Relaxed surfaces of Au3Ag5 (Cmmm)

Miller indices refer to the conventional cell with roughly a = 8.2 Å, b = 8.3 Å, c = 4.1 Å. A slab's termination, or an adsorbate's site, needn't be the most stable one. Unless it was free, the lattice is the bulk crystal's, which may come from another functional.

A (221) slab (25 Ag and 15 Au atoms), relaxed in r2SCAN:
40
Lattice="5.8143 0 0 0.0533 10.0652 0 0 0 23.9005" pbc="T T F"
Ag 0.013 1.669 7.229
Ag 2.913 1.676 7.211
Au 1.472 4.192 7.231
Ag 4.385 4.199 7.209
Ag 2.944 6.703 7.184
Au 5.839 6.691 7.236
Ag 1.501 9.211 7.208
Au 4.401 9.209 7.23
Ag 2.897 -0.001 9.572
Ag 1.468 2.51 9.578
Au 4.363 2.517 9.591
Ag 2.936 5.033 9.585
Ag 5.832 5.024 9.599
Au 1.498 7.541 9.608
Ag 4.385 7.536 9.592
Au 0.053 10.062 9.6
Ag 1.478 5.872 11.95
Au 4.371 5.873 11.949
Au 1.443 0.834 11.951
Ag 4.336 0.835 11.951
Ag 2.907 3.353 11.95
Au 5.814 3.353 11.95
Ag 2.934 8.386 11.95
Ag 5.841 8.386 11.95
Ag 2.879 1.674 14.316
Ag 5.797 1.683 14.302
Au 1.451 4.19 14.309
Ag 4.346 4.197 14.323
Ag 2.917 6.707 14.328
Au 5.815 6.71 14.301
Ag 1.483 9.236 14.308
Au 4.369 9.231 14.292
Ag 2.871 0.004 16.716
Au 5.789 0.016 16.665
Ag 1.429 2.508 16.692
Au 4.343 2.515 16.67
Ag 2.901 5.031 16.69
Ag 5.802 5.037 16.672
Au 1.467 7.563 16.67
Ag 4.366 7.561 16.693

A (001) slab (15 Ag and 9 Au atoms), relaxed in r2SCAN with the first 8 atoms held:
24
Lattice="5.8143 0 0 -0.0533 5.8141 0 0 0 24.6702" pbc="T T F"
Au 1.441 1.454 11.308
Ag 4.342 1.459 11.308
Ag 1.419 4.355 11.308
Au 4.32 4.36 11.308
Au 0 0 13.362
Ag 2.907 0 13.362
Ag -0.027 2.907 13.362
Ag 2.881 2.907 13.362
Ag 4.34 1.461 7.186
Ag 1.421 4.353 7.186
Au 1.453 1.466 7.28
Au 4.309 4.348 7.28
Au 0 0 9.242
Ag 2.907 0 9.255
Ag -0.027 2.907 9.255
Ag 2.881 2.907 9.269
Au 1.448 1.461 15.415
Ag 4.342 1.459 15.412
Ag 1.419 4.355 15.412
Au 4.313 4.353 15.415
Au 0 0 17.408
Ag 2.907 0 17.449
Ag -0.027 2.907 17.449
Ag 2.881 2.907 17.405

A (110) slab (30 Ag and 18 Au atoms), relaxed in r2SCAN:
48
Lattice="5.8143 0 0 0 8.2161 0 0 0 31.8423" pbc="T T F"
Au 0.022 0 7.448
Ag 2.914 0 7.358
Ag 1.462 2.086 8.648
Ag 1.462 6.13 8.648
Au 4.355 2.064 8.703
Au 4.355 6.153 8.703
Ag 2.912 4.108 10.019
Ag 5.814 4.108 10.029
Ag 0.013 0 10.221
Ag 2.888 0 10.177
Au 1.464 2.097 11.565
Ag 4.362 2.082 11.578
Au 1.464 6.119 11.565
Ag 4.362 6.134 11.578
Au 0.013 0 13.036
Ag 2.915 0 13.016
Au 0.007 4.108 13.027
Ag 2.922 4.108 13.012
Ag 1.479 2.057 14.474
Au 4.374 2.055 14.477
Ag 1.479 6.159 14.474
Au 4.374 6.162 14.477
Ag 0.028 0 15.918
Ag 2.934 0 15.92
Ag 0.025 4.108 15.924
Ag 2.934 4.108 15.923
Au 1.494 2.054 17.365
Ag 4.389 2.051 17.368
Au 1.494 6.163 17.365
Ag 4.389 6.165 17.368
Au 0.046 0 18.815
Ag 2.945 0 18.83
Au 0.041 4.108 18.806
Ag 2.953 4.108 18.826
Ag 1.506 2.026 20.264
Au 4.403 2.011 20.277
Ag 1.506 6.19 20.264
Au 4.403 6.205 20.277
Ag 0.04 4.108 21.622
Ag 2.98 4.108 21.666
Ag 0.054 0 21.813
Ag 2.955 0 21.823
Au 1.513 2.045 23.139
Au 1.513 6.172 23.139
Ag 4.406 2.022 23.195
Ag 4.406 6.194 23.195
Au 0.031 4.108 24.394
Ag 2.954 4.108 24.484

A (010) slab (15 Ag and 9 Au atoms), relaxed in r2SCAN with the first 8 atoms held:
24
Lattice="4.1081 0 0 0 8.185 0 0 0 24.7328" pbc="T T F"
Ag 0 0 11.33
Au 2.054 2.045 11.33
Au 0 4.092 11.33
Au 2.054 6.14 11.33
Ag 2.054 0 13.388
Ag 0 2.046 13.395
Ag 2.054 4.092 13.403
Ag 0 6.139 13.395
Ag 0 4.092 7.168
Au 0 0 7.267
Au 2.054 2.019 7.266
Au 2.054 6.166 7.266
Ag 2.054 4.092 9.222
Ag 2.054 0 9.3
Ag 0 2.069 9.262
Ag 0 6.116 9.262
Au 0 0 15.456
Au 2.054 2.051 15.461
Ag 0 4.092 15.467
Au 2.054 6.134 15.461
Ag 2.054 0 17.479
Ag 0 2.047 17.481
Ag 2.054 4.092 17.487
Ag 0 6.138 17.481
